Relaxed point defects in CuGaAl2S5 (C2)

Each is one defect in a periodic cell, named by the atoms that it adds and removes. Nearby atoms may have rearranged, and its site needn't be the most stable one. Unless it was free, the lattice is the bulk crystal's, which may come from another functional.

One S vacancy (Al12Cu6Ga6S29, charge +2), relaxed in r2SCAN:
53
Lattice="5.8897 -7.9252 0.0007 5.8897 7.9252 0.0007 -0.1008 0 11.6825" pbc="T T T"
S 7.63 -1.191 0.614
S 1.797 1.438 0.599
S 7.658 4.027 0.555
Ga 3.628 0.149 1.153
Ga 9.512 2.78 1.213
Ga 9.436 -2.457 1.298
S 5.383 -3.892 1.729
S 5.345 1.439 1.726
S 5.352 6.704 1.716
Al 7.016 -5.238 2.43
Al 6.995 0.1 2.426
Al 6.98 5.292 2.369
S 2.96 -1.32 2.834
S 8.814 -3.864 3
S 8.845 1.413 2.958
Cu 4.778 -2.64 3.539
Cu 4.705 2.664 3.548
Cu 10.623 -0.001 3.59
S 6.472 -1.212 4.115
S 6.459 4.037 4.112
S 6.53 -6.569 4.151
Al 2.376 -0.002 4.612
Al 8.222 -2.43 4.775
Al 8.235 2.839 4.752
S 4.149 -3.913 5.315
S 4.05 1.328 5.285
S 10.069 -1.326 5.378
S 1.681 -1.296 6.31
S 7.555 1.344 6.297
S 7.508 -3.744 6.439
Al 2.499 2.216 6.554
Al 3.512 -2.457 6.871
Al 9.391 0.197 6.852
S 5.226 -1.171 7.52
S 5.233 -6.482 7.562
Cu 1.238 0.229 7.923
Cu 7.405 2.38 8.232
Cu 6.873 -2.546 8.263
S 2.901 -3.844 8.718
S 2.941 1.554 8.748
S 8.706 -1.146 8.771
Al 4.684 0.084 9.233
Al 4.694 -5.206 9.293
Al 4.542 5.835 9.816
S 6.494 6.738 9.75
S 6.302 -3.832 10.021
S 6.278 1.505 9.952
Ga 2.264 -2.519 10.513
Ga 2.167 2.842 10.518
Ga 8.017 0.243 10.555
S 4.066 -1.2 11.046
S 9.915 1.419 11.085
S 4.044 4.116 11.142

One S vacancy (Al12Cu6Ga6S29, charge -2), loosely relaxed in r2SCAN:
53
Lattice="5.8897 -7.9252 0.0007 5.8897 7.9252 0.0007 -0.1008 0 11.6825" pbc="T T T"
S 1.971 1.675 0.464
S 7.726 -1.209 0.634
Ga 9.9 -2.515 0.725
S 7.689 4.088 0.667
Ga 3.593 0.246 1.141
Ga 9.52 2.783 1.226
S 5.385 -3.879 1.747
S 5.411 1.411 1.745
S 5.5 6.808 1.849
Al 7.165 -5.149 2.34
Al 7.047 0.023 2.399
Al 7.078 5.422 2.469
S 8.908 -3.753 2.856
S 3.024 -1.163 2.946
S 8.848 1.413 2.982
Cu 4.709 2.732 3.509
Cu 4.773 -2.609 3.551
Cu 10.669 0.071 3.644
S 6.562 -6.441 4.058
S 6.52 -1.238 4.139
S 6.515 4.041 4.116
Al 8.289 -2.5 4.715
Al 2.373 0.225 4.755
Al 8.236 2.798 4.794
S 4.125 -3.897 5.336
S 4.168 1.416 5.305
S 10.02 -1.246 5.381
S 7.586 -3.882 6.341
S 1.647 -1.244 6.293
S 7.554 1.378 6.384
Al 3.41 -2.465 6.899
Al 3.446 2.772 6.928
Al 9.303 0.111 6.997
S 5.154 -1.243 7.547
S 5.159 -6.574 7.617
S 5.102 4.03 7.745
Cu 6.88 -2.646 8.14
Cu 6.899 2.679 8.135
Cu 0.941 -0.138 8.186
S 2.737 1.317 8.633
S 2.8 -3.865 8.722
S 8.662 -1.262 8.823
Al 4.558 0.073 9.221
Al 4.625 -5.222 9.286
Al 4.312 4.994 9.663
S 6.215 1.41 9.941
S 6.142 6.491 9.95
S 6.224 -3.883 9.962
Ga 2.497 3.204 10.189
Ga 2.108 -2.5 10.501
Ga 7.95 0.129 10.537
S 3.94 -1.197 11.055
S 9.805 1.439 11.082

One S vacancy (Al12Cu6Ga6S29, charge +1, atomic moments summing to 0.4 μB), loosely relaxed in r2SCAN:
53
Lattice="5.8897 -7.9252 0.0007 5.8897 7.9252 0.0007 -0.1008 0 11.6825" pbc="T T T"
S 7.562 -1.181 0.611
S 1.788 1.416 0.607
S 7.685 4.035 0.558
Ga 9.489 -2.386 1.103
Ga 3.637 0.154 1.129
Ga 9.529 2.771 1.204
S 5.337 1.449 1.749
S 5.405 -3.915 1.75
S 5.401 6.708 1.809
Al 7.082 -5.221 2.434
Al 6.988 0.1 2.423
Al 7.001 5.272 2.388
S 2.997 -1.342 2.815
S 8.831 -3.791 2.927
S 8.86 1.402 2.958
Cu 4.808 -2.646 3.549
Cu 4.654 2.691 3.547
Cu 10.665 0.039 3.649
S 6.478 -1.197 4.129
S 6.468 4.007 4.117
S 6.603 -6.544 4.205
Al 2.444 -0.041 4.594
Al 8.237 -2.434 4.741
Al 8.244 2.816 4.756
S 4.153 -3.927 5.315
S 4.031 1.355 5.3
S 10.065 -1.315 5.387
S 1.692 -1.321 6.274
S 7.555 1.344 6.308
S 7.52 -3.722 6.419
Al 2.299 2.147 6.435
Al 3.512 -2.481 6.884
Al 9.357 0.153 6.903
S 5.212 -1.187 7.524
S 5.215 -6.497 7.561
Cu 1.224 0.198 7.896
Cu 7.392 2.39 8.239
Cu 6.872 -2.559 8.262
S 2.911 -3.854 8.729
S 2.916 1.557 8.688
S 8.687 -1.16 8.763
Al 4.651 0.117 9.199
Al 4.7 -5.219 9.304
S 6.511 6.719 9.704
S 6.252 1.517 9.945
S 6.314 -3.861 10.021
Al 4.456 6.099 10.226
Ga 2.251 -2.488 10.503
Ga 7.981 0.206 10.514
Ga 2.201 2.815 10.502
S 4.081 -1.187 11.027
S 9.885 1.408 11.077
S 4.07 4 11.114

One S vacancy (Al12Cu6Ga6S29, charge -1, atomic moments summing to 0.7 μB), loosely relaxed in r2SCAN:
53
Lattice="5.8897 -7.9252 0.0007 5.8897 7.9252 0.0007 -0.1008 0 11.6825" pbc="T T T"
S 1.957 1.654 0.467
S 7.694 -1.195 0.607
S 7.676 4.061 0.645
Ga 9.69 -2.554 0.86
Ga 3.595 0.221 1.155
Ga 9.515 2.778 1.218
S 5.371 -3.868 1.733
S 5.394 1.414 1.744
S 5.422 6.74 1.776
Al 7.114 -5.168 2.335
Al 7.04 0.046 2.405
Al 7.044 5.385 2.438
S 8.879 -3.794 2.876
S 2.979 -1.184 2.935
S 8.845 1.416 2.978
Cu 4.755 -2.609 3.545
Cu 4.715 2.721 3.528
Cu 10.67 0.031 3.582
S 6.532 -6.486 4.035
S 6.504 -1.235 4.123
S 6.495 4.059 4.126
Al 8.27 -2.477 4.727
Al 2.359 0.203 4.758
Al 8.227 2.815 4.792
S 4.122 -3.891 5.333
S 4.148 1.404 5.308
S 10.026 -1.246 5.363
S 7.565 -3.892 6.32
S 1.661 -1.233 6.34
S 7.559 1.385 6.377
Al 3.435 -2.461 6.909
Al 3.428 2.776 6.915
Al 9.329 0.144 6.966
S 5.188 -6.551 7.61
S 5.18 -1.237 7.558
S 5.112 4.025 7.702
Cu 6.915 -2.648 8.134
Cu 6.913 2.684 8.137
Cu 0.975 -0.094 8.213
S 2.84 -3.866 8.736
S 2.77 1.375 8.698
S 8.682 -1.242 8.794
Al 4.588 0.07 9.239
Al 4.684 -5.211 9.297
Al 4.375 5.078 9.551
S 6.236 1.426 9.947
S 6.313 -3.865 9.972
S 6.154 6.51 9.979
Ga 2.532 3.174 10.327
Ga 2.124 -2.515 10.502
Ga 7.986 0.158 10.509
S 3.947 -1.205 11.064
S 9.846 1.435 11.083

One S vacancy (Al12Cu6Ga6S29, charge -3, atomic moments summing to 0.5 μB), relaxed in r2SCAN:
53
Lattice="5.8897 -7.9252 0.0007 5.8897 7.9252 0.0007 -0.1008 0 11.6825" pbc="T T T"
S 7.771 -1.248 0.583
S 1.849 1.538 0.583
S 7.705 4.114 0.637
Ga 4.058 5.141 0.607
Ga 3.554 0.224 1.175
Ga 9.517 2.777 1.194
S 5.384 -3.922 1.78
S 5.399 1.368 1.751
S 5.447 6.752 1.787
Al 7.058 -0.032 2.342
Al 7.135 -5.223 2.43
Al 7.047 5.441 2.438
S 8.838 1.4 2.948
S 8.835 -3.832 2.987
S 3.011 -1.189 2.976
Cu 4.703 2.686 3.523
Cu 4.775 -2.617 3.553
Cu 10.658 0.02 3.588
S 6.514 -1.237 4.124
S 6.498 4.041 4.075
S 6.504 -6.493 4.151
Al 8.222 2.812 4.745
Al 8.245 -2.536 4.76
Al 2.357 0.207 4.783
S 4.111 -3.899 5.332
S 4.139 1.409 5.346
S 9.98 -1.239 5.361
S 1.638 -1.275 6.296
S 7.537 1.418 6.346
S 7.556 -3.883 6.414
Al 3.411 -2.472 6.91
Al 9.293 0.169 6.946
Al 3.439 2.791 6.975
S 5.162 -6.54 7.596
S 5.147 -1.24 7.56
S 5.133 4.078 7.668
Cu 1.028 -0.041 8.126
Cu 6.883 2.698 8.126
Cu 6.867 -2.628 8.199
S 2.808 -3.868 8.719
S 8.648 -1.173 8.735
S 2.78 1.376 8.684
Al 4.556 0.092 9.231
Al 4.661 -5.193 9.283
Al 4.407 5.174 9.545
S 6.229 1.423 9.929
S 6.261 6.61 9.887
S 6.213 -3.853 10.01
Ga 2.589 3.337 10.398
Ga 2.154 -2.46 10.48
Ga 7.965 0.129 10.518
S 3.986 -1.19 11.076
S 9.819 1.444 11.054

One Ga vacancy (Al12Cu6Ga5S30, charge -3), relaxed in r2SCAN:
53
Lattice="5.8897 -7.9252 0.0007 5.8897 7.9252 0.0007 -0.1008 0 11.6825" pbc="T T T"
S 7.715 -1.21 0.612
S 1.808 1.51 0.555
S 7.704 4.097 0.598
Ga 9.581 -2.564 1.088
Ga 3.492 0.24 1.137
Ga 9.525 2.786 1.16
S 5.367 1.367 1.735
S 5.375 -3.917 1.795
S 5.374 6.701 1.77
Al 7.081 -5.307 2.344
Al 7.023 0.04 2.392
Al 7.048 5.377 2.403
S 8.836 -3.836 2.94
S 8.824 1.429 2.945
S 2.957 -1.204 2.955
Cu 4.717 2.675 3.506
Cu 4.722 -2.617 3.552
Cu 10.647 0.066 3.557
S 6.496 -6.487 4.145
S 6.496 -1.253 4.107
S 6.493 4.035 4.075
Al 8.248 -2.491 4.776
Al 2.347 0.195 4.78
Al 8.232 2.818 4.774
S 4.112 -3.889 5.348
S 9.998 -1.218 5.33
S 4.115 1.428 5.318
S 1.657 -1.252 6.328
S 7.582 -3.873 6.376
S 7.559 1.395 6.354
Al 3.441 -2.444 6.931
Al 9.343 0.175 6.959
Al 3.431 2.765 7.019
S 5.182 -6.525 7.603
S 5.19 -1.234 7.559
S 5.181 4.083 7.562
Cu 1.138 0.09 8.129
Cu 6.906 2.693 8.135
Cu 6.857 -2.702 8.226
S 2.814 -3.857 8.71
S 8.729 -1.247 8.731
S 2.856 1.477 8.772
Al 4.561 0.123 9.203
Al 4.758 -5.106 9.284
Al 4.659 5.284 9.373
S 6.305 1.381 9.92
S 6.335 6.701 9.901
S 6.303 -3.891 10.041
Ga 2.21 -2.453 10.462
Ga 8.058 0.129 10.467
S 9.863 1.443 11.046
S 4.014 -1.18 11.074
S 3.998 4.047 11.068

One Ga vacancy (Al12Cu6Ga5S30, charge -2, atomic moments summing to 0.8 μB), loosely relaxed in r2SCAN:
53
Lattice="5.8897 -7.9252 0.0007 5.8897 7.9252 0.0007 -0.1008 0 11.6825" pbc="T T T"
S 7.713 -1.207 0.617
S 1.783 1.505 0.561
S 7.689 4.094 0.602
Ga 9.584 -2.561 1.091
Ga 3.494 0.256 1.139
Ga 9.51 2.793 1.181
S 5.362 1.388 1.724
S 5.373 -3.907 1.775
S 5.376 6.705 1.761
Al 7.072 -5.298 2.351
Al 7.01 0.052 2.39
Al 7.044 5.381 2.41
S 8.838 -3.84 2.94
S 2.96 -1.199 2.947
S 8.822 1.423 2.948
Cu 4.726 -2.609 3.544
Cu 4.724 2.68 3.511
Cu 10.658 0.063 3.555
S 6.496 -1.244 4.108
S 6.495 4.046 4.09
S 6.499 -6.483 4.153
Al 8.259 -2.471 4.749
Al 2.357 0.198 4.77
Al 8.231 2.819 4.768
S 4.125 -3.896 5.336
S 10.013 -1.22 5.33
S 4.134 1.423 5.32
S 1.676 -1.244 6.334
S 7.591 -3.869 6.364
S 7.568 1.401 6.362
Al 3.44 -2.465 6.908
Al 9.35 0.178 6.947
Al 3.463 2.761 7.014
S 5.21 -1.247 7.549
S 5.2 -6.52 7.598
S 5.193 4.091 7.567
Cu 1.141 0.081 8.14
Cu 6.915 2.698 8.142
Cu 6.777 -2.781 8.214
S 2.827 -3.849 8.726
S 8.739 -1.24 8.732
S 2.868 1.468 8.759
Al 4.574 0.122 9.224
Al 4.688 -5.164 9.278
Al 4.668 5.283 9.383
S 6.313 1.383 9.923
S 6.33 6.71 9.917
S 6.289 -3.875 10.013
Ga 2.194 -2.443 10.489
Ga 8.06 0.124 10.477
S 4.017 -1.184 11.078
S 9.87 1.439 11.062
S 3.956 4.045 11.058

One Al vacancy (Al11Cu6Ga6S30, charge -3), loosely relaxed in r2SCAN:
53
Lattice="5.8897 -7.9252 0.0007 5.8897 7.9252 0.0007 -0.1008 0 11.6825" pbc="T T T"
S 7.705 -1.184 0.581
S 1.803 1.445 0.598
S 7.661 4.069 0.604
Ga 3.606 0.042 1.093
Ga 9.471 -2.506 1.159
Ga 9.485 2.786 1.153
S 5.355 -3.895 1.751
S 5.312 1.364 1.758
S 5.355 6.653 1.75
Al 7.024 -5.245 2.387
Al 7.004 0.053 2.368
Al 7.039 5.327 2.413
S 8.809 -3.853 2.948
S 8.807 1.429 2.935
S 2.914 -1.218 2.97
Cu 4.712 -2.614 3.544
Cu 10.601 0.036 3.53
Cu 4.69 2.655 3.541
S 6.477 -6.536 4.096
S 6.479 -1.239 4.08
S 6.458 4.025 4.096
Al 8.208 -2.462 4.797
Al 2.334 0.162 4.813
Al 8.214 2.822 4.795
S 4.099 -3.901 5.316
S 9.984 -1.223 5.331
S 4.091 1.406 5.338
S 7.576 -3.9 6.35
S 1.674 -1.282 6.356
S 7.536 1.401 6.361
Al 3.594 -2.375 6.935
Al 9.305 0.183 6.951
Al 3.424 2.767 7.015
S 5.169 -6.52 7.6
S 5.207 -1.171 7.589
S 5.201 4.038 7.57
Cu 6.853 -2.586 8.084
Cu 1.097 0.075 8.132
Cu 6.955 2.638 8.226
S 2.858 -3.838 8.721
S 8.745 -1.227 8.739
S 2.854 1.422 8.739
Al 4.653 -5.159 9.274
Al 4.675 5.348 9.26
S 6.334 6.671 9.938
S 6.31 -3.831 9.952
S 6.345 1.468 10.026
Ga 8.036 0.276 10.437
Ga 2.154 2.753 10.369
Ga 2.281 -2.431 10.502
S 4.029 -1.205 11.047
S 9.985 1.431 11.089
S 3.983 4.077 11.062

One Al vacancy (Al11Cu6Ga6S30, charge -2, atomic moments summing to 0.8 μB), loosely relaxed in r2SCAN:
53
Lattice="5.8897 -7.9252 0.0007 5.8897 7.9252 0.0007 -0.1008 0 11.6825" pbc="T T T"
S 7.701 -1.184 0.583
S 1.794 1.446 0.588
S 7.643 4.062 0.597
Ga 3.609 0.056 1.083
Ga 9.479 -2.499 1.17
Ga 9.48 2.801 1.159
S 5.357 -3.88 1.736
S 5.359 6.665 1.746
S 5.315 1.37 1.752
Al 7.021 -5.235 2.38
Al 6.999 0.057 2.376
Al 7.032 5.33 2.41
S 8.809 1.429 2.936
S 8.82 -3.859 2.954
S 2.912 -1.21 2.957
Cu 4.711 -2.602 3.533
Cu 10.605 0.038 3.532
Cu 4.699 2.643 3.553
S 6.476 -6.52 4.095
S 6.48 -1.237 4.098
S 6.457 4.032 4.103
Al 8.225 -2.459 4.781
Al 2.327 0.17 4.791
Al 8.215 2.827 4.773
S 4.108 -3.893 5.31
S 9.997 -1.226 5.333
S 4.103 1.385 5.352
S 1.66 -1.271 6.346
S 7.591 -3.901 6.354
S 7.548 1.41 6.359
Al 3.52 -2.414 6.909
Al 9.323 0.185 6.943
Al 3.44 2.752 7.027
S 5.184 -6.515 7.583
S 5.21 4.029 7.578
S 5.157 -1.189 7.66
Cu 6.757 -2.603 8.037
Cu 1.104 0.079 8.129
Cu 6.988 2.619 8.247
S 2.86 -3.829 8.727
S 8.747 -1.218 8.739
S 2.866 1.412 8.747
Al 4.654 -5.182 9.269
Al 4.676 5.344 9.266
S 6.316 -3.84 9.935
S 6.326 6.682 9.932
S 6.358 1.473 10.022
Ga 2.178 2.742 10.381
Ga 2.26 -2.415 10.527
Ga 8.057 0.266 10.457
S 4.039 -1.22 11.052
S 9.989 1.438 11.094
S 3.984 4.079 11.069

One interstitial S atom (Al12Cu6Ga6S31, charge -2), loosely relaxed in r2SCAN:
55
Lattice="5.8897 -7.9252 0.0007 5.8897 7.9252 0.0007 -0.1008 0 11.6825" pbc="T T T"
S 7.808 -1.254 0.314
S 1.369 1.145 0.264
S 7.677 4.058 0.6
Ga 9.585 -2.557 1.078
Ga 9.455 2.708 1.241
Ga 3.566 0.503 1.302
S 5.436 6.636 1.715
S 5.332 -3.973 1.807
S 5.781 0.971 1.753
Al 7 -5.473 2.209
S 3.319 2.65 2.171
Al 7.098 5.349 2.416
Al 7.185 -0.564 2.524
S 8.165 -2.659 2.837
S 2.982 -1.181 2.934
S 8.869 1.275 2.962
Cu 10.693 -0.047 3.547
Cu 5.12 2.337 3.519
Cu 4.823 -2.555 3.606
S 6.48 -6.552 4.099
S 6.545 3.993 4.079
S 6.254 -1.029 4.559
Al 2.361 0.179 4.742
Al 8.282 2.743 4.709
Al 8.083 -2.226 5.043
S 4.131 -3.915 5.331
S 10.04 -1.219 5.406
S 4.151 1.353 5.381
S 1.671 -1.256 6.331
S 7.547 -3.921 6.38
S 7.622 1.431 6.393
Al 3.446 -2.473 6.889
Al 9.425 0.254 6.928
Al 3.463 2.814 6.884
S 5.209 4.069 7.465
S 5.26 -6.454 7.612
S 5.169 -1.27 7.65
Cu 6.979 -2.595 8.141
Cu 1.075 0.014 8.132
Cu 6.948 2.741 8.118
S 2.844 -3.824 8.742
S 8.766 -1.174 8.653
S 2.842 1.433 8.698
Al 4.624 5.298 9.193
Al 4.672 -5.14 9.288
Al 4.614 0.067 9.31
S 6.282 1.448 9.877
S 6.286 6.611 9.882
S 6.322 -3.812 9.966
Ga 8.05 0.207 10.389
Ga 2.219 -2.445 10.528
Ga 2.085 2.707 10.524
S 9.85 1.479 11.023
S 4.014 3.976 10.955
S 3.958 -1.099 11.145

One interstitial S atom (Al12Cu6Ga6S31, charge -1, atomic moments summing to 0.8 μB), loosely relaxed in r2SCAN:
55
Lattice="5.8897 -7.9252 0.0007 5.8897 7.9252 0.0007 -0.1008 0 11.6825" pbc="T T T"
S 7.786 -1.2 0.315
S 1.399 1.194 0.292
S 7.687 4.043 0.594
Ga 9.576 -2.488 1.068
Ga 3.535 0.439 1.248
Ga 9.466 2.697 1.233
S 5.768 1.006 1.69
S 5.453 6.641 1.728
S 5.334 -3.978 1.816
S 3.353 2.573 2.231
Al 6.988 -5.47 2.276
Al 7.098 5.318 2.406
Al 7.208 -0.529 2.51
S 8.146 -2.703 2.806
S 2.977 -1.191 2.929
S 8.872 1.257 2.958
Cu 5.111 2.242 3.517
Cu 4.828 -2.55 3.597
Cu 10.682 -0.068 3.553
S 6.454 -6.563 4.136
S 6.564 3.933 4.077
S 6.259 -1.009 4.517
Al 2.338 0.163 4.745
Al 8.332 2.721 4.732
Al 8.079 -2.235 5.025
S 4.154 -3.907 5.33
S 10.032 -1.239 5.405
S 4.116 1.38 5.403
S 1.67 -1.27 6.33
S 7.522 -3.914 6.371
S 7.628 1.42 6.395
Al 3.455 -2.473 6.894
Al 9.428 0.235 6.94
Al 3.441 2.855 6.925
S 5.203 4.087 7.486
S 5.265 -6.46 7.601
S 5.173 -1.24 7.622
Cu 6.966 -2.581 8.133
Cu 1.07 0.002 8.129
Cu 6.953 2.751 8.103
S 2.849 -3.821 8.736
S 8.763 -1.182 8.67
S 2.832 1.436 8.703
Al 4.634 5.314 9.224
Al 4.674 -5.146 9.275
Al 4.625 0.084 9.296
S 6.277 1.479 9.871
S 6.297 6.634 9.908
S 6.31 -3.8 9.958
Ga 8.051 0.245 10.368
Ga 2.218 -2.454 10.521
Ga 2.084 2.742 10.502
S 9.87 1.473 11.023
S 4.007 3.992 10.998
S 3.97 -1.109 11.127

One interstitial S atom (Al12Cu6Ga6S31, charge -3, atomic moments summing to 0.7 μB), loosely relaxed in r2SCAN:
55
Lattice="5.8897 -7.9252 0.0007 5.8897 7.9252 0.0007 -0.1008 0 11.6825" pbc="T T T"
S 1.271 1.25 0.257
S 7.832 -1.301 0.361
S 7.695 4.026 0.615
Ga 9.565 -2.785 1.21
Ga 3.72 0.612 1.181
Ga 9.498 2.71 1.255
S 5.406 6.521 1.732
S 5.345 -3.928 1.826
S 5.938 1.114 1.78
Al 7.055 -5.398 2.17
S 3.389 2.866 2.157
Al 7.146 5.344 2.431
Al 7.209 -0.486 2.563
S 8.091 -2.556 2.93
S 3.003 -1.19 2.914
S 8.965 1.272 2.997
Cu 10.772 -0.088 3.547
Cu 5.129 2.362 3.543
Cu 4.805 -2.516 3.628
S 6.546 -6.547 4.04
S 6.59 3.998 4.109
S 6.197 -0.948 4.594
Al 2.383 0.136 4.698
Al 8.32 2.734 4.71
Al 8.015 -2.158 5.104
S 4.164 -3.931 5.344
S 10.022 -1.208 5.425
S 4.122 1.381 5.356
S 1.671 -1.262 6.317
S 7.52 -3.906 6.392
S 7.629 1.426 6.387
Al 3.429 -2.503 6.882
Al 3.432 2.815 6.878
Al 9.422 0.258 6.951
S 5.192 4.06 7.437
S 5.269 -6.472 7.625
S 5.132 -1.258 7.605
Cu 6.942 -2.558 8.132
Cu 1.072 -0.024 8.137
Cu 6.88 2.685 8.118
S 8.753 -1.173 8.657
S 2.819 1.422 8.684
S 8.694 4.034 8.693
Al 4.612 5.296 9.169
Al 4.646 -5.158 9.291
Al 4.564 0.01 9.312
S 6.281 -3.8 9.934
S 6.238 1.393 9.874
S 6.288 6.581 9.885
Ga 8.007 0.161 10.439
Ga 2.218 -2.514 10.503
Ga 2.049 2.722 10.495
S 3.987 3.961 10.878
S 9.812 1.466 11.024
S 3.969 -1.248 11.067

One interstitial Cu atom (Al12Cu7Ga6S30, charge +1), relaxed in r2SCAN:
55
Lattice="5.8897 -7.9252 0.0007 5.8897 7.9252 0.0007 -0.1008 0 11.6825" pbc="T T T"
S 7.635 -1.242 0.584
S 1.74 1.404 0.583
S 7.626 4.044 0.588
Ga 9.459 -2.512 1.18
Ga 3.565 0.132 1.18
Ga 9.464 2.775 1.179
S 5.322 -3.88 1.711
S 5.32 1.395 1.707
S 5.32 6.688 1.711
Al 6.969 -5.235 2.383
Al 6.972 0.045 2.384
Al 6.982 5.355 2.366
S 8.788 -3.882 2.934
S 2.896 -1.239 2.946
S 8.778 1.416 2.932
Cu 4.707 -2.625 3.523
Cu 10.592 0.052 3.49
Cu 4.649 2.624 3.516
S 6.434 -6.516 4.104
S 6.436 -1.235 4.102
S 6.433 4 4.066
Al 8.157 -2.496 4.737
Al 2.305 0.197 4.725
Al 8.217 2.785 4.779
S 4.084 -3.896 5.311
S 9.944 -1.222 5.279
S 4.111 1.356 5.323
Cu 5.821 5.333 5.82
S 7.538 -3.902 6.347
S 7.519 1.354 6.336
S 1.677 -1.221 6.382
Al 3.466 -2.494 6.924
Al 9.322 0.195 6.94
Al 3.409 2.785 6.882
S 5.191 -6.513 7.557
S 5.195 -1.244 7.561
S 5.192 4.002 7.59
Cu 6.934 -2.631 8.139
Cu 6.968 2.623 8.141
Cu 1.03 0.06 8.177
S 2.836 -3.88 8.728
S 8.729 -1.235 8.724
S 2.848 1.418 8.731
Al 4.656 -5.233 9.279
Al 4.654 0.043 9.271
Al 4.645 5.356 9.292
S 6.311 6.682 9.947
S 6.304 -3.879 9.952
S 6.305 1.393 9.952
Ga 2.171 -2.514 10.49
Ga 8.061 0.134 10.492
Ga 2.163 2.778 10.487
S 3.989 -1.232 11.079
S 9.889 1.406 11.079
S 3.997 4.052 11.075

One interstitial Ga atom (Al12Cu6Ga7S30, charge +3), relaxed in r2SCAN:
55
Lattice="5.8897 -7.9252 0.0007 5.8897 7.9252 0.0007 -0.1008 0 11.6825" pbc="T T T"
S 1.774 1.385 0.533
S 7.676 4.019 0.527
S 7.674 -1.275 0.563
Ga 9.548 -2.52 1.117
Ga 3.614 0.12 1.08
Ga 9.536 2.79 1.093
S 5.367 1.39 1.643
S 5.391 6.685 1.649
S 5.398 -3.884 1.672
Al 7.041 -5.252 2.336
Al 7.065 0.109 2.266
Al 7.024 5.317 2.309
S 8.862 -3.886 2.879
S 2.97 -1.256 2.851
S 8.885 1.394 2.872
Cu 4.812 2.7 3.405
Cu 4.682 -2.691 3.483
Cu 10.705 0.011 3.467
S 6.481 -1.275 4.039
S 6.517 -6.506 4.083
S 6.494 4.07 4.072
Al 2.276 0.06 4.641
Al 8.261 2.844 4.582
Ga 8.379 -2.577 4.785
S 4.122 1.4 5.22
S 4.178 -3.99 5.278
S 10.105 -1.26 5.253
Al 5.878 0.076 5.776
S 7.562 -4.006 6.304
S 1.701 -1.269 6.317
S 7.637 1.393 6.34
Al 3.412 -2.571 6.805
Al 9.483 0.06 6.928
Al 3.497 2.836 6.99
S 5.245 -6.512 7.49
S 5.267 -1.279 7.52
S 5.262 4.068 7.491
Cu 7.08 -2.708 8.092
Cu 1.058 0.002 8.099
Cu 6.957 2.704 8.144
S 2.909 -3.871 8.674
S 8.787 -1.261 8.712
S 2.871 1.39 8.696
Al 4.715 -5.256 9.234
Al 4.69 0.108 9.304
Al 4.733 5.311 9.257
S 6.354 -3.885 9.904
S 6.392 1.39 9.908
S 6.361 6.684 9.916
Ga 2.208 -2.516 10.448
Ga 8.142 0.12 10.483
Ga 2.221 2.79 10.476
S 4.087 -1.28 11.005
S 9.981 1.382 11.036
S 4.084 4.013 11.037

One interstitial Ga atom (Al12Cu6Ga7S30, charge +1), relaxed in r2SCAN:
55
Lattice="5.8897 -7.9252 0.0007 5.8897 7.9252 0.0007 -0.1008 0 11.6825" pbc="T T T"
S 7.657 4.06 0.515
S 7.643 -1.227 0.614
S 1.756 1.409 0.588
Ga 9.446 -2.516 1.215
Ga 3.599 0.155 1.163
Ga 9.477 2.793 1.16
S 5.33 -3.868 1.71
S 5.348 1.416 1.697
S 5.335 6.665 1.723
Al 7.069 5.386 2.271
Al 6.971 -5.231 2.377
Al 6.986 0.062 2.405
S 2.934 -1.214 2.919
S 8.836 1.401 2.903
S 8.762 -3.869 2.956
Cu 10.679 0.099 3.441
Cu 4.717 -2.609 3.514
Cu 4.623 2.572 3.531
S 6.639 3.898 3.863
S 6.469 -6.484 4.126
S 6.427 -1.212 4.116
Al 8.143 -2.471 4.785
Al 2.287 0.149 4.753
Al 8.367 2.758 4.767
S 4.182 -3.885 5.324
S 9.866 -1.019 5.266
S 4.092 1.312 5.354
Ga 4.899 4.595 5.448
S 1.599 -1.33 6.308
S 7.515 1.43 6.346
S 7.51 -3.856 6.419
Al 3.46 -2.458 6.885
Al 3.408 2.815 6.882
Al 9.299 0.282 7.015
S 5.215 -6.491 7.582
S 5.184 -1.203 7.557
S 5.2 3.918 7.866
Cu 1.05 -0.001 8.09
Cu 6.893 -2.583 8.195
Cu 7.07 2.617 8.218
S 2.883 -3.844 8.711
S 2.82 1.414 8.72
S 8.729 -1.209 8.753
Al 4.684 -5.201 9.293
Al 4.653 0.08 9.269
Al 4.649 5.415 9.399
S 6.32 -3.857 9.998
S 6.318 1.402 9.988
S 6.342 6.74 9.961
Ga 2.205 -2.476 10.448
Ga 8.068 0.147 10.527
Ga 2.179 2.783 10.489
S 4.023 -1.214 11.069
S 9.91 1.415 11.078
S 4.001 4.062 11.129
